Relaxed point defects in La3Ni2O7 (Cmcm)

Each is one defect in a periodic cell, named by the atoms that it adds and removes. Nearby atoms may have rearranged, and its site needn't be the most stable one. Unless it was free, the lattice is the bulk crystal's, which may come from another functional.

One O vacancy (La24Ni16O55, net moment 2 μB), relaxed in r2SCAN:
95
Lattice="0.0003 0 10.76 0.0369 -10.9333 0 10.3358 -24.6344 -5.3801" pbc="T T T"
Ni 8.362 -28.745 -4.035
Ni 8.6 -23.263 -4.035
O 8.115 -30.07 -2.72
O 8.56 -27.394 -2.709
O 8.396 -24.566 -2.74
O 8.682 -21.951 -2.725
La 6.662 -23.212 -1.398
O 6.16 -20.8 -1.386
La 6.615 -17.716 -1.365
O 6.164 -15.181 -1.421
La 3.74 -14.956 -1.352
La 3.709 -9.552 -1.357
O 10.342 -31.085 -1.29
Ni 8.369 -25.976 -1.341
Ni 8.363 -20.507 -1.35
O 4.256 -18.077 -1.322
O 4.214 -12.47 -1.265
O 10.319 -25.808 -1.21
O 8.069 -30.071 0.025
O 8.475 -27.411 0.028
O 8.108 -24.581 0.009
O 8.525 -21.919 0.028
O 1.836 -13.679 0.004
O 1.949 -10.906 0.028
O 1.721 -8.231 0.015
O 2.26 -5.466 0
O 10.368 -34.56 1.345
O 10.348 -29.016 1.345
Ni 8.323 -28.759 1.345
La 10.339 -26.103 1.345
La 6.638 -26.012 1.345
Ni 8.344 -23.275 1.345
O 6.094 -23.005 1.345
La 6.626 -20.624 1.345
O 4.179 -20.391 1.345
La 3.731 -17.825 1.345
O 6.028 -17.499 1.345
Ni 2.046 -15.058 1.345
O 4.257 -14.755 1.345
La 3.699 -12.335 1.345
Ni 2.07 -9.547 1.345
La 0.03 -6.776 1.345
O 0.023 -4.362 1.345
La 0.014 -1.498 1.345
O 8.069 -30.071 2.665
O 8.475 -27.411 2.661
O 8.108 -24.581 2.68
O 8.525 -21.919 2.661
O 1.836 -13.679 2.687
O 1.949 -10.906 2.662
O 1.721 -8.231 2.675
O 2.261 -5.466 2.69
O 10.319 -25.808 3.9
O 10.342 -31.085 3.98
Ni 8.37 -25.976 4.031
Ni 8.363 -20.507 4.04
O 4.256 -18.077 4.012
La 3.74 -14.956 4.042
O 4.214 -12.47 3.955
Ni 2.006 -12.293 4.035
La 3.709 -9.552 4.047
Ni 1.981 -6.83 4.03
La 6.662 -23.212 4.088
O 6.16 -20.8 4.076
La 6.615 -17.716 4.055
O 6.164 -15.181 4.111
La 0.018 -4.066 4.058
La 0.035 -9.626 4.162
O 8.115 -30.07 5.41
O 8.56 -27.394 5.399
O 8.397 -24.566 5.43
O 8.682 -21.951 5.415
O 1.905 -13.707 5.381
O 2.245 -10.921 5.368
O 1.813 -8.217 5.385
O 2.27 -5.475 5.384
La 6.685 -25.973 6.725
O 6.038 -23.047 6.725
La 6.641 -20.636 6.725
O 4.293 -20.277 6.725
La 3.759 -17.837 6.725
O 6.094 -17.464 6.725
Ni 2.06 -15.078 6.725
O 4.291 -14.79 6.725
La 3.697 -12.364 6.725
Ni 2.011 -9.592 6.725
La 0.044 -6.814 6.725
O 1.905 -13.707 8.069
O 2.245 -10.921 8.081
O 1.813 -8.217 8.064
O 2.27 -5.475 8.066
La 0.035 -9.626 9.288
Ni 2.006 -12.293 9.415
Ni 1.981 -6.83 9.42
La 0.018 -4.066 9.392
